Relaxed structures from a DFT study of these cases:
- bis(ethylcyclopentadienyl)ruthenium adsorbed on a full inhibitor layer of acetic acid (bound by AcOH + OH* → C2H3O2* + H2O; 5.6 per nm²) on Cu2O(100) with 5.6 bridging OH per nm² (a model of copper's native oxide)
- the reaction Ru(EtCp)2 → C14H17Ru* + H* (by C-H scission; Ru(EtCp)2 = bis(ethylcyclopentadienyl)ruthenium) at a full inhibitor layer of acetic acid (bound by AcOH + OH* → C2H3O2* + H2O; 5.6 per nm²) on Cu2O(100) with 5.6 bridging OH per nm² (a model of copper's native oxide)
- the reaction [C2H3O2]* + Ru(EtCp)2 → EtCp* + [C2H3O2]Ru(EtCp)* (Ru(EtCp)2 = bis(ethylcyclopentadienyl)ruthenium) at a full inhibitor layer of acetic acid (bound by AcOH + OH* → C2H3O2* + H2O; 5.6 per nm²) on Cu2O(100) with 5.6 bridging OH per nm² (a model of copper's native oxide)
- bis(ethylcyclopentadienyl)ruthenium adsorbed on a full inhibitor layer of acetic acid (bound by AcOH + OH* → C2H3O2* + H2O; 5.6 per nm²), less one molecule per cell, on Cu2O(100) with 5.6 bridging OH per nm² (a model of copper's native oxide)
- the reaction Ru(EtCp)2 → C14H17Ru* + H* (by C-H scission, and then H2O leaves to the gas; Ru(EtCp)2 = bis(ethylcyclopentadienyl)ruthenium) at a full inhibitor layer of acetic acid (bound by AcOH + OH* → C2H3O2* + H2O; 5.6 per nm²), less one molecule per cell, on Cu2O(100) with 5.6 bridging OH per nm² (a model of copper's native oxide)
- the reaction [C2H3O2]* + Ru(EtCp)2 → EtCp* + [C2H3O2]Ru(EtCp)* (Ru(EtCp)2 = bis(ethylcyclopentadienyl)ruthenium) at a full inhibitor layer of acetic acid (bound by AcOH + OH* → C2H3O2* + H2O; 5.6 per nm²), less one molecule per cell, on Cu2O(100) with 5.6 bridging OH per nm² (a model of copper's native oxide)

They can include metastable forms and reference structures, such as a clean host or a free molecule. Learned potentials proposed many of the starting structures, and made any amorphous part.

A slab (C30Cu64H50O48Ru), relaxed in r2SCAN+rVV10 with the first 56 atoms held:
193
Lattice="11.9648 0 0 0 11.9648 0 0 0 32.5" pbc="T T F"
H 2.984 0.804 6.008
H 8.967 0.816 6.012
H 5.975 3.802 6.002
H 11.955 3.81 6.005
H 2.991 6.791 6.003
H 8.97 6.787 6
H 5.982 9.79 6.003
H 11.963 9.783 6.015
O 5.976 2.989 6.521
O 11.957 2.994 6.521
O 2.989 5.976 6.522
O 8.971 5.975 6.521
O 5.98 8.975 6.521
O 11.962 8.967 6.53
O 2.984 11.954 6.526
O 8.966 11.963 6.525
Cu 1.565 0.014 7.71
Cu 4.402 0.014 7.711
Cu 7.549 0.019 7.711
Cu 10.384 0.017 7.71
Cu 1.411 3.013 7.706
Cu 4.558 3.011 7.706
Cu 7.394 3.013 7.707
Cu 10.54 3.014 7.707
Cu 1.57 6.001 7.707
Cu 4.406 5.999 7.708
Cu 7.552 5.999 7.706
Cu 10.388 6.001 7.708
Cu 1.416 8.988 7.714
Cu 4.563 8.997 7.707
Cu 7.397 8.995 7.708
Cu 10.542 8.988 7.713
O 5.975 0.001 8.656
O 2.984 2.989 8.651
O 8.967 2.991 8.653
O 5.98 5.982 8.652
O 11.962 5.983 8.652
O 2.992 8.972 8.655
O 8.968 8.971 8.656
O 11.957 11.963 8.655
Cu 2.983 1.487 9.713
Cu 5.978 1.505 9.71
Cu 8.969 1.488 9.714
Cu 11.959 1.503 9.708
Cu 2.985 4.491 9.708
Cu 5.98 4.481 9.716
Cu 8.97 4.493 9.71
Cu 11.96 4.482 9.714
Cu 2.989 7.469 9.715
Cu 5.978 7.486 9.708
Cu 8.969 7.469 9.718
Cu 11.961 7.485 9.71
Cu 2.986 10.476 9.71
Cu 5.977 10.463 9.717
Cu 8.969 10.476 9.71
Cu 11.958 10.46 9.715
O 8.892 0.016 10.78
O 5.988 2.988 10.784
O 11.946 2.99 10.768
O 3.004 5.977 10.788
O 8.909 5.973 10.792
O 6.072 8.965 10.775
O 11.874 8.962 10.824
O 3.038 11.961 10.785
Cu 7.834 9.032 11.579
Cu 1.495 2.918 11.79
Cu 7.483 2.932 11.836
Cu 10.438 2.941 11.802
Cu 4.455 2.97 11.792
Cu 10.437 5.986 11.828
Cu 4.565 8.922 11.833
Cu 1.503 8.971 11.783
Cu 1.511 11.8 11.801
Cu 10.417 11.818 11.788
Cu 4.472 5.968 11.904
Cu 7.422 5.993 11.893
Cu 1.505 6.108 11.851
Cu 10.247 8.78 11.9
Cu 4.471 11.743 11.934
Cu 7.442 11.805 11.927
O 2.968 2.843 12.837
O 3.033 9.02 12.844
O 11.925 11.684 12.8
O 8.977 2.876 12.874
O 11.951 6.114 12.871
O 5.951 5.964 12.998
O 5.966 11.51 12.981
Cu 9.043 10.362 13.255
Cu 2.913 1.014 13.533
Cu 0.137 1.343 13.631
Cu 11.924 4.431 13.6
Cu 8.435 7.898 13.603
Cu 6.75 9.78 13.618
Cu 2.848 4.459 13.694
Cu 9.155 4.583 13.683
Cu 5.772 1.162 13.797
Cu 5.601 4.318 13.819
Cu 8.698 1.347 13.871
Cu 2.883 7.482 13.886
Cu 5.618 7.553 13.915
Cu 0.57 10.374 13.94
O 10.466 8.194 13.963
Cu 3.232 10.5 14.031
Cu 11.574 6.785 14.632
H 10.45 8.924 14.611
O 0.003 2.891 14.67
O 8.573 6.193 14.696
O 5.398 2.683 14.771
O 2.655 5.899 14.87
O 9.716 10.601 15.061
O 1.234 9.162 15.202
O 7.453 4.401 15.304
O 2.547 1.241 15.446
O 5.032 8.598 15.364
O 8.651 0.537 15.524
C 7.704 5.601 15.473
O 6.782 9.949 15.615
C 11.118 2.877 15.706
O 3.573 11.247 15.742
O 10.236 3.714 15.8
C 9.216 11.427 15.879
C 5.369 2.782 16.108
C 5.803 9.323 16.083
C 3.044 0.353 16.183
H 2.313 3.611 16.151
C 2.828 5.707 16.204
H 11.619 0.863 16.291
H 5.8 0.679 16.409
C 1.206 9.731 16.38
H 5.969 6.237 16.534
C 11.179 6.82 16.516
H 7.319 7.428 16.528
H 9.412 8.031 16.54
O 4.887 3.755 16.647
H 10.625 5.885 16.636
C 7.053 6.375 16.567
O 0.598 10.784 16.591
C 11.409 1.837 16.736
C 2.093 4.509 16.733
H 1.02 4.704 16.651
C 6.022 1.655 16.846
H 7.102 1.796 16.751
H 10.881 8.941 16.783
O 3.458 6.477 16.881
H 0.193 6.736 17.001
C 10.385 8.002 17.038
H 2.965 8.755 17.051
H 0.362 2.13 17.255
C 9.301 11.139 17.344
H 10.59 1.777 17.447
C 1.99 9.032 17.445
H 7.395 5.949 17.512
H 8.796 10.194 17.547
C 5.51 9.4 17.551
H 10.349 11.019 17.626
C 2.996 0.574 17.668
H 1.509 8.092 17.715
H 4.681 10.093 17.689
H 2.365 4.349 17.773
H 3.113 1.633 17.891
H 5.743 1.683 17.897
H 8.498 4.009 17.884
H 5.189 8.424 17.918
H 8.838 11.936 17.92
H 2.008 0.248 18.002
H 11.163 4.259 18.039
H 6.379 9.766 18.094
H 3.751 11.956 18.189
H 2.079 9.661 18.328
C 10.162 7.992 18.528
H 7.963 7.62 18.727
H 8.433 2.629 18.945
C 8.42 3.729 18.938
H 6.263 3.969 18.886
C 10.937 4.39 19.083
C 8.91 7.813 19.203
H 0.221 8.468 19.367
C 7.104 4.212 19.537
C 11.141 8.27 19.539
C 9.638 4.217 19.659
H 7.124 5.297 19.677
H 0.938 4.986 19.983
Ru 10.303 6.297 19.952
C 11.851 4.777 20.109
H 6.923 3.762 20.515
C 9.113 7.993 20.605
C 10.495 8.281 20.812
C 9.762 4.501 21.058
C 11.122 4.843 21.336
H 8.352 7.934 21.369
H 8.962 4.464 21.782
H 10.97 8.474 21.762
H 11.526 5.107 22.301

A slab (C30Cu64H50O48Ru), relaxed in r2SCAN+rVV10 with the first 56 atoms held:
193
Lattice="11.9648 0 0 0 11.9648 0 0 0 32.5" pbc="T T F"
H 2.984 0.804 6.008
H 8.967 0.816 6.012
H 5.975 3.802 6.002
H 11.955 3.81 6.005
H 2.991 6.791 6.003
H 8.97 6.787 6
H 5.982 9.79 6.003
H 11.963 9.783 6.015
O 5.976 2.989 6.521
O 11.957 2.994 6.521
O 2.989 5.976 6.522
O 8.971 5.975 6.521
O 5.98 8.975 6.521
O 11.962 8.967 6.53
O 2.984 11.954 6.526
O 8.966 11.963 6.525
Cu 1.565 0.014 7.71
Cu 4.402 0.014 7.711
Cu 7.549 0.019 7.711
Cu 10.384 0.017 7.71
Cu 1.411 3.013 7.706
Cu 4.558 3.011 7.706
Cu 7.394 3.013 7.707
Cu 10.54 3.014 7.707
Cu 1.57 6.001 7.707
Cu 4.406 5.999 7.708
Cu 7.552 5.999 7.706
Cu 10.388 6.001 7.708
Cu 1.416 8.988 7.714
Cu 4.563 8.997 7.707
Cu 7.397 8.995 7.708
Cu 10.542 8.988 7.713
O 5.975 0.001 8.656
O 2.984 2.989 8.651
O 8.967 2.991 8.653
O 5.98 5.982 8.652
O 11.962 5.983 8.652
O 2.992 8.972 8.655
O 8.968 8.971 8.656
O 11.957 11.963 8.655
Cu 2.983 1.487 9.713
Cu 5.978 1.505 9.71
Cu 8.969 1.488 9.714
Cu 11.959 1.503 9.708
Cu 2.985 4.491 9.708
Cu 5.98 4.481 9.716
Cu 8.97 4.493 9.71
Cu 11.96 4.482 9.714
Cu 2.989 7.469 9.715
Cu 5.978 7.486 9.708
Cu 8.969 7.469 9.718
Cu 11.961 7.485 9.71
Cu 2.986 10.476 9.71
Cu 5.977 10.463 9.717
Cu 8.969 10.476 9.71
Cu 11.958 10.46 9.715
O 3.051 0.003 10.79
O 8.853 0.012 10.766
O 0.074 2.99 10.774
O 5.934 2.991 10.782
O 2.974 5.974 10.782
O 8.927 5.972 10.796
O 6.081 8.965 10.775
O 11.868 8.959 10.833
Cu 7.861 9.004 11.579
Cu 10.493 2.936 11.749
Cu 1.47 11.808 11.724
Cu 1.558 2.845 11.849
Cu 7.462 2.9 11.782
Cu 10.469 5.953 11.822
Cu 7.39 6.062 11.836
Cu 1.519 9.033 11.751
Cu 4.563 8.991 11.823
Cu 10.368 11.81 11.78
Cu 4.459 2.864 11.866
Cu 1.484 6.063 11.858
Cu 4.451 6.052 11.88
Cu 4.496 11.814 11.941
Cu 7.43 11.76 11.942
Cu 10.278 8.675 11.96
O 11.905 11.599 12.734
O 8.994 2.806 12.769
O 3.029 9.196 12.829
O 3.005 2.681 12.949
O 11.96 6.038 12.915
O 5.928 6.074 12.968
O 5.955 11.541 13.033
Cu 9.068 10.315 13.278
Cu 8.848 4.487 13.531
Cu 11.795 1.274 13.6
Cu 8.383 7.868 13.64
Cu 6.761 9.783 13.578
Cu 2.439 0.937 13.671
Cu 8.921 1.211 13.748
Cu 2.895 4.346 13.69
Cu 5.923 4.387 13.727
Cu 11.891 4.372 13.668
Cu 2.951 7.509 13.659
Cu 6.161 1.23 13.77
Cu 5.624 7.602 14.036
O 10.399 8.058 14.004
Cu 3.426 10.602 14.048
Cu 0.757 10.966 14.269
O 8.437 6.04 14.557
H 10.484 8.844 14.578
O 6.102 2.808 14.739
O 11.747 2.796 14.671
O 2.854 5.901 14.717
Cu 11.639 6.749 14.693
O 1.292 8.336 15.021
O 9.983 10.535 15.02
O 5.174 9.046 15.217
O 8.995 0.509 15.471
O 2.567 1.299 15.605
O 3.942 11.501 15.646
O 7.103 10.041 15.666
C 8.266 5.546 15.767
C 3.604 5.878 15.827
C 9.532 11.393 15.836
O 4.61 6.56 15.915
C 11.963 2.932 15.987
O 8.579 4.38 16.003
C 1.525 9.106 15.988
C 6.016 9.565 16.046
O 1.253 10.356 15.958
C 6.042 2.906 16.076
C 3.318 0.493 16.206
H 0.059 0.806 16.319
H 6.28 0.772 16.374
O 0.309 4.011 16.441
H 7.65 7.481 16.469
O 5.65 3.924 16.601
H 2.979 3.997 16.605
C 11.193 6.743 16.564
H 10.52 5.894 16.676
H 9.663 8.237 16.72
C 6.546 1.723 16.84
C 11.71 1.722 16.822
H 7.636 1.785 16.835
C 7.653 6.439 16.79
C 3.077 5.032 16.939
H 6.622 6.106 16.937
H 3.26 8.42 16.938
H 11.272 8.867 16.915
H 10.633 1.676 16.997
H 0.2 6.462 16.981
H 2.069 5.357 17.195
C 10.636 8.012 17.162
C 2.217 8.593 17.212
C 9.644 11.134 17.308
H 1.801 7.634 17.512
C 5.66 9.545 17.501
H 9.074 10.237 17.545
H 4.673 9.98 17.639
H 10.685 10.944 17.576
C 3.45 0.649 17.696
H 8.195 6.324 17.73
H 0.254 1.825 17.778
H 3.75 5.082 17.788
H 5.612 8.503 17.828
H 9.258 0.009 17.88
H 6.186 1.775 17.864
H 9.925 4.103 17.868
H 3.421 1.703 17.971
H 2.167 9.308 18.031
H 2.581 0.158 18.144
H 4.352 0.179 18.076
H 6.4 10.088 18.086
H 7.409 4.224 18.493
C 10.493 7.95 18.66
C 10.068 4.221 18.931
H 8.287 8.149 18.986
H 0.324 4.229 19.161
H 0.647 7.788 19.38
C 9.275 8.048 19.41
C 7.548 4.202 19.576
C 11.314 4.284 19.623
C 11.562 7.873 19.613
H 7.235 3.2 19.898
C 9.006 4.345 19.881
H 6.925 6.244 19.911
H 5.604 5.064 19.976
Ru 10.264 6.163 19.954
C 6.649 5.239 20.237
C 9.591 8.05 20.802
C 11.009 7.948 20.928
C 11.032 4.442 21.015
C 9.611 4.489 21.173
H 6.734 5.212 21.326
H 8.883 8.125 21.613
H 11.76 4.525 21.807
H 11.566 7.925 21.852
H 9.085 4.6 22.109

A slab (C16Cu64H32O48), relaxed in r2SCAN+rVV10 with the first 56 atoms held:
160
Lattice="11.9648 0 0 0 11.9648 0 0 0 25" pbc="T T F"
H 2.984 0.804 6.008
H 8.967 0.816 6.012
H 5.975 3.802 6.002
H 11.955 3.81 6.005
H 2.991 6.791 6.003
H 8.97 6.787 6
H 5.982 9.79 6.003
H 11.963 9.783 6.015
O 5.976 2.989 6.521
O 11.957 2.994 6.521
O 2.989 5.976 6.522
O 8.971 5.975 6.521
O 5.98 8.975 6.521
O 11.962 8.967 6.53
O 2.984 11.954 6.526
O 8.966 11.963 6.525
Cu 1.565 0.014 7.71
Cu 4.402 0.014 7.711
Cu 7.549 0.019 7.712
Cu 10.384 0.017 7.71
Cu 1.411 3.013 7.706
Cu 4.558 3.011 7.706
Cu 7.394 3.013 7.707
Cu 10.54 3.014 7.707
Cu 1.57 6.001 7.707
Cu 4.406 5.999 7.708
Cu 7.552 5.999 7.706
Cu 10.388 6.001 7.708
Cu 1.416 8.988 7.714
Cu 4.563 8.997 7.707
Cu 7.397 8.995 7.708
Cu 10.542 8.988 7.713
O 5.975 0.001 8.656
O 2.984 2.989 8.651
O 8.967 2.991 8.653
O 5.98 5.982 8.652
O 11.962 5.983 8.652
O 2.992 8.972 8.655
O 8.968 8.971 8.656
O 11.957 11.963 8.655
Cu 2.983 1.487 9.713
Cu 5.978 1.505 9.71
Cu 8.969 1.488 9.714
Cu 11.959 1.503 9.708
Cu 2.985 4.491 9.708
Cu 5.98 4.481 9.716
Cu 8.97 4.493 9.71
Cu 11.96 4.482 9.714
Cu 2.989 7.469 9.715
Cu 5.978 7.486 9.708
Cu 8.969 7.469 9.718
Cu 11.961 7.485 9.71
Cu 2.986 10.476 9.71
Cu 5.977 10.463 9.717
Cu 8.969 10.476 9.71
Cu 11.958 10.46 9.715
O 3.084 0.001 10.808
O 8.832 0.009 10.786
O 0.101 2.989 10.778
O 5.899 2.988 10.783
O 2.903 5.975 10.78
O 8.972 5.972 10.777
O 0.003 8.972 10.784
O 6.02 8.968 10.789
Cu 10.175 8.937 11.563
Cu 10.51 2.943 11.743
Cu 7.734 9.106 11.658
Cu 7.445 2.911 11.761
Cu 4.408 6.074 11.808
Cu 7.431 6.085 11.768
Cu 10.484 6.066 11.829
Cu 1.509 9.044 11.837
Cu 10.343 11.773 11.811
Cu 1.513 11.865 11.769
Cu 1.574 2.911 11.885
Cu 4.436 2.918 11.896
Cu 1.443 6.143 11.88
Cu 4.537 9.011 11.876
Cu 7.476 11.747 12.045
Cu 4.496 11.83 12.017
O 8.987 2.817 12.737
O 11.916 11.69 12.743
O 5.93 6.135 12.809
O 11.931 6.268 12.947
O 3.011 9.184 12.902
O 3.005 2.798 13.021
O 5.97 11.577 13.107
O 10.116 8.415 13.412
Cu 9.198 10.17 13.415
Cu 8.808 4.468 13.549
Cu 11.854 1.356 13.618
Cu 5.942 4.46 13.598
Cu 11.951 4.568 13.647
Cu 2.547 1.005 13.718
Cu 8.31 7.816 13.669
Cu 2.982 4.447 13.818
Cu 2.913 7.596 13.819
Cu 6.791 9.863 13.773
Cu 6.085 1.272 13.862
Cu 8.829 1.374 13.887
Cu 5.8 7.494 14.038
Cu 11.818 7.739 14.108
Cu 3.309 10.553 14.13
Cu 0.621 10.865 14.253
O 11.812 2.941 14.588
O 8.587 6.019 14.584
O 6.04 2.926 14.708
O 2.962 6.019 14.817
O 9.795 10.684 15.205
O 8.686 0.627 15.571
O 2.599 1.181 15.667
O 5.386 8.188 15.685
O 6.685 10.005 15.747
C 8.867 5.7 15.845
O 3.826 11.278 15.767
C 11.96 3.162 15.907
O 11.86 8.34 15.863
C 6.167 3.33 15.976
O 0.952 10.322 15.987
C 9.245 11.522 15.961
O 9.204 4.566 16.142
O 6.111 4.517 16.233
C 2.875 6.189 16.153
C 3.26 0.318 16.299
O 0.349 4.255 16.292
C 5.908 9.186 16.284
H 11.96 1.069 16.395
H 3.041 4.049 16.432
H 9.224 7.719 16.452
C 0.441 9.276 16.497
O 2.658 7.293 16.602
H 6.115 1.275 16.65
H 10.5 1.981 16.83
C 11.592 2.017 16.793
C 8.709 6.827 16.819
H 7.642 7.051 16.897
C 6.405 2.266 16.999
C 3.12 4.978 16.995
H 7.479 2.251 17.195
H 4.133 5.065 17.393
C 9.275 11.252 17.438
H 8.867 10.258 17.621
C 5.533 9.329 17.729
C 3.371 0.461 17.789
H 0.016 2.187 17.794
H 2.401 4.971 17.812
H 9.096 6.536 17.792
H 4.446 9.382 17.794
H 10.315 11.251 17.773
H 5.888 2.532 17.92
H 8.713 0.035 17.993
C 0.517 9.135 17.988
H 4.327 0.087 18.148
H 3.217 1.495 18.09
H 1.389 8.513 18.202
H 5.989 10.215 18.162
H 2.583 11.811 18.232
H 5.846 8.437 18.275
H 11.6 8.617 18.361
H 0.633 10.103 18.471

A slab (C30Cu64H50O48Ru), relaxed in r2SCAN+rVV10 with the first 56 atoms held:
193
Lattice="11.9648 0 0 0 11.9648 0 0 0 32.5" pbc="T T F"
H 2.984 0.804 6.008
H 8.967 0.816 6.012
H 5.975 3.802 6.002
H 11.955 3.81 6.005
H 2.991 6.791 6.003
H 8.97 6.787 6
H 5.982 9.79 6.003
H 11.963 9.783 6.015
O 5.976 2.989 6.521
O 11.957 2.994 6.521
O 2.989 5.976 6.522
O 8.971 5.975 6.521
O 5.98 8.975 6.521
O 11.962 8.967 6.53
O 2.984 11.954 6.526
O 8.966 11.963 6.525
Cu 1.565 0.014 7.71
Cu 4.402 0.014 7.711
Cu 7.549 0.019 7.711
Cu 10.384 0.017 7.71
Cu 1.411 3.013 7.706
Cu 4.558 3.011 7.706
Cu 7.394 3.013 7.707
Cu 10.54 3.014 7.707
Cu 1.57 6.001 7.707
Cu 4.406 5.999 7.708
Cu 7.552 5.999 7.706
Cu 10.388 6.001 7.708
Cu 1.416 8.988 7.714
Cu 4.563 8.997 7.707
Cu 7.397 8.995 7.708
Cu 10.542 8.988 7.713
O 5.975 0.001 8.656
O 2.984 2.989 8.651
O 8.967 2.991 8.653
O 5.98 5.982 8.652
O 11.962 5.983 8.652
O 2.992 8.972 8.655
O 8.968 8.971 8.656
O 11.957 11.963 8.655
Cu 2.983 1.487 9.713
Cu 5.978 1.505 9.71
Cu 8.969 1.488 9.714
Cu 11.959 1.503 9.708
Cu 2.985 4.491 9.708
Cu 5.98 4.481 9.716
Cu 8.97 4.493 9.71
Cu 11.96 4.482 9.714
Cu 2.989 7.469 9.715
Cu 5.978 7.486 9.708
Cu 8.969 7.469 9.718
Cu 11.961 7.485 9.71
Cu 2.986 10.476 9.71
Cu 5.977 10.463 9.717
Cu 8.969 10.476 9.71
Cu 11.958 10.46 9.715
O 6.089 2.995 10.79
O 11.916 2.997 10.801
O 3.101 5.979 10.776
O 8.89 5.98 10.796
O 6.181 8.964 10.757
O 11.816 8.971 10.778
O 2.844 11.961 10.805
O 9.007 11.953 10.802
Cu 1.432 9.015 11.693
Cu 7.44 0.021 11.756
Cu 4.376 0.066 11.811
Cu 1.506 2.982 11.795
Cu 4.559 2.972 11.823
Cu 1.571 6.028 11.797
Cu 10.407 5.965 11.82
Cu 4.658 9.048 11.755
Cu 10.447 0.109 11.936
Cu 7.561 2.901 11.929
Cu 10.439 2.973 11.924
Cu 4.576 5.947 11.888
Cu 7.446 5.958 11.931
Cu 10.383 8.958 11.919
Cu 1.415 0.088 11.991
Cu 7.526 8.92 12.004
O 3.03 9.198 12.559
O 5.927 0.106 12.769
O 3.024 2.917 12.821
O 0.003 6.041 12.767
O 9.013 2.752 13.018
O 6.001 5.965 13.05
O 11.877 0.255 13.079
O 8.996 8.897 13.12
Cu 3.07 7.613 13.495
Cu 6.047 10.267 13.494
Cu 6.06 4.194 13.68
Cu 0.43 4.555 13.742
Cu 5.915 7.781 13.697
Cu 5.915 1.653 13.755
Cu 3.202 4.57 13.758
Cu 11.841 7.537 13.796
Cu 2.476 10.408 13.829
Cu 8.654 10.577 13.818
Cu 3.091 1.394 13.95
Cu 11.681 10.593 13.902
Cu 8.724 4.25 13.981
Cu 8.773 7.273 13.966
Cu 0.429 1.719 14.069
O 3.288 6.227 14.744
O 8.165 0.053 14.908
O 11.592 9.005 14.882
O 0.878 3.261 15.016
O 8.563 5.775 15.096
O 5.993 2.889 15.199
O 5.337 10.395 15.313
O 1.94 10.855 15.534
O 3.861 3.489 15.562
O 5.536 8.185 15.557
O 3.22 0.712 15.722
H 10.547 0.801 15.717
H 10.435 3.515 15.805
C 4.934 3.06 15.961
C 3.095 6.741 15.95
C 5.268 9.343 15.997
O 2.528 7.818 16.076
H 8.054 9.755 16.129
C 7.86 11.873 16.117
C 0.985 3.813 16.228
C 11.387 9.087 16.199
C 2.5 11.757 16.211
Cu 8.2 2.776 16.318
C 7.984 5.73 16.278
O 0.785 5.01 16.362
H 11.132 6.954 16.373
C 10.462 1.422 16.6
C 10.192 2.835 16.619
O 7.474 4.692 16.709
O 11.132 10.157 16.715
O 7.372 0.92 16.751
H 7.092 7.563 16.761
C 8.054 10.586 16.836
H 4.736 5.806 16.93
H 8.858 7.59 16.883
C 11.508 7.801 16.948
H 2.278 2.344 16.992
C 3.677 6 17.115
C 7.969 6.991 17.073
H 0.606 7.603 17.105
H 3.17 5.046 17.231
C 1.406 2.901 17.32
H 9.038 10.623 17.312
C 5.09 2.699 17.405
C 4.833 9.446 17.431
H 4.968 1.582 17.458
H 0.6 2.193 17.525
H 3.792 9.114 17.471
H 10.245 5.328 17.613
H 7.287 10.45 17.592
C 2.234 11.723 17.689
H 1.214 0.119 17.848
H 6.064 3.093 17.778
H 4.911 10.474 17.783
C 10.571 0.986 17.92
H 11.005 7.879 17.91
H 4.285 3.128 17.994
C 10.197 3.251 17.999
H 3.554 6.597 18.016
H 2.266 10.696 18.045
H 7.887 6.754 18.132
H 5.419 8.771 18.057
H 2.929 0.391 18.239
H 1.615 3.472 18.223
H 10.743 11.93 18.228
C 10.105 4.669 18.474
Ru 6.591 1.27 18.626
C 10.409 2.107 18.774
H 9.1 4.883 18.86
H 0.176 4.977 19.138
H 6.763 4.488 19.458
C 11.13 5.043 19.542
H 7.048 10.612 19.735
H 10.502 2.089 19.853
H 10.974 6.067 19.894
C 6.83 11.636 19.995
H 4.581 11.698 19.977
C 5.519 0.247 20.129
H 8.857 0.592 20.211
C 7.786 0.692 20.272
H 11.065 4.379 20.407
C 5.675 1.613 20.524
H 8.681 3.268 20.5
C 6.876 4.442 20.544
C 7.072 1.91 20.591
H 4.871 2.317 20.676
H 7.38 5.355 20.865
C 7.69 3.22 20.954
H 5.881 4.44 20.995
H 7.841 3.228 22.041
